Relaxed structures: P63/mmc MoTe2(0001) on P21/m V2O5(001)

2 cells of MoTe2(0001) on 1 of V2O5(001), with [11-20] along [010]; the film is strained by +1.7% and +0.1% in the plane and −0.6% along its normal. The learned potential PET-MAD placed the film on the substrate, for up to three pairs of terminations. DFT then relaxed up to 6 Å on each side of the interface, with the rest of the substrate held and the rest of the film rigid, and the same atoms of each slab alone.

The strained slab of P63/mmc MoTe2(0001) alone (8 Mo and 16 Te atoms), relaxed in r2SCAN+rVV10:
24
Lattice="3.549 0 0 0 6.2482 0 0 0 38.4" pbc="T T F"
Te 0.873 0.146 6.876
Te 2.647 3.27 6.877
Mo 2.646 1.195 8.656
Mo 0.87 4.32 8.656
Te 0.872 0.146 10.439
Te 2.646 3.27 10.44
Te 2.654 1.213 13.909
Te 0.88 4.337 13.909
Mo 0.879 0.164 15.694
Mo 2.654 3.288 15.694
Te 2.653 1.213 17.48
Te 0.878 4.337 17.48
Te 0.877 0.159 20.985
Te 2.652 3.283 20.985
Mo 2.652 1.208 22.77
Mo 0.877 4.332 22.77
Te 0.879 0.159 24.554
Te 2.653 3.283 24.554
Te 2.658 1.221 27.962
Te 0.883 4.345 27.962
Mo 0.884 0.175 29.744
Mo 2.658 3.299 29.744
Te 2.659 1.222 31.524
Te 0.885 4.346 31.524
